Relaxed crystal structures

AgInSe2 (R-3m), relaxed in PBE:
{"group": "R-3m", "cell": {"a": 4.009, "c": 19.873}, "sites": [["Ag", "3a", 0, 0, 0], ["In", "3b", 0, 0, 0.5], ["Se", "6c", 0, 0, 0.2481]]}

TlAg3Se2 (C2/m), relaxed in PBE:
{"group": "C2/m", "cell": {"a": 16.613, "b": 4.366, "c": 9.033, "beta": 115.57}, "sites": [["Tl", "4i", 0.3652, 0, 0.9378], ["Ag", "4i", 0.4462, 0, 0.6012], ["Ag", "4i", 0.0922, 0, 0.6482], ["Ag", "4i", 0.8146, 0, 0.5638], ["Se", "4i", 0.9879, 0, 0.7983], ["Se", "4i", 0.7021, 0, 0.6996]]}

TlAg5Se3 (P4/nbm), relaxed in PBE:
{"group": "P4/nbm", "origin": 2, "cell": {"a": 5.974, "c": 11.383}, "sites": [["Tl", "2c", 0.75, 0.25, 0], ["Ag", "8m", 0.056, -0.056, 0.3054], ["Ag", "2b", 0.25, 0.25, 0.5], ["Se", "4g", 0.25, 0.25, 0.1653], ["Se", "2d", 0.75, 0.25, 0.5]]}

TlAg5Se3 (Cmcm), relaxed in PBE:
{"group": "Cmcm", "cell": {"a": 4.293, "b": 14.588, "c": 13.343}, "sites": [["Tl", "4c", 0, 0.1837, 0.25], ["Ag", "4a", 0, 0, 0], ["Ag", "8f", 0, 0.4359, 0.1408], ["Ag", "8f", 0, 0.8064, 0.0512], ["Se", "8f", 0, 0.619, 0.065], ["Se", "4c", 0, 0.8699, 0.25]]}

TlAg6Se3 (P63/m), relaxed in PBE:
{"group": "P6_3/m", "cell": {"a": 10.595, "c": 4.643}, "sites": [["Tl", "2c", "1/3", "2/3", 0.25], ["Ag", "6h", 0.0326, 0.1731, 0.25], ["Ag", "6h", 0.3648, 0.3162, 0.25], ["Se", "6h", 0.4277, 0.1006, 0.25]]}

In2Se3 (R-3m), relaxed in PBE:
{"group": "R-3m", "cell": {"a": 4.012, "c": 30.443}, "sites": [["In", "6c", 0, 0, 0.3952], ["Se", "3a", 0, 0, 0], ["Se", "6c", 0, 0, 0.2273]]}
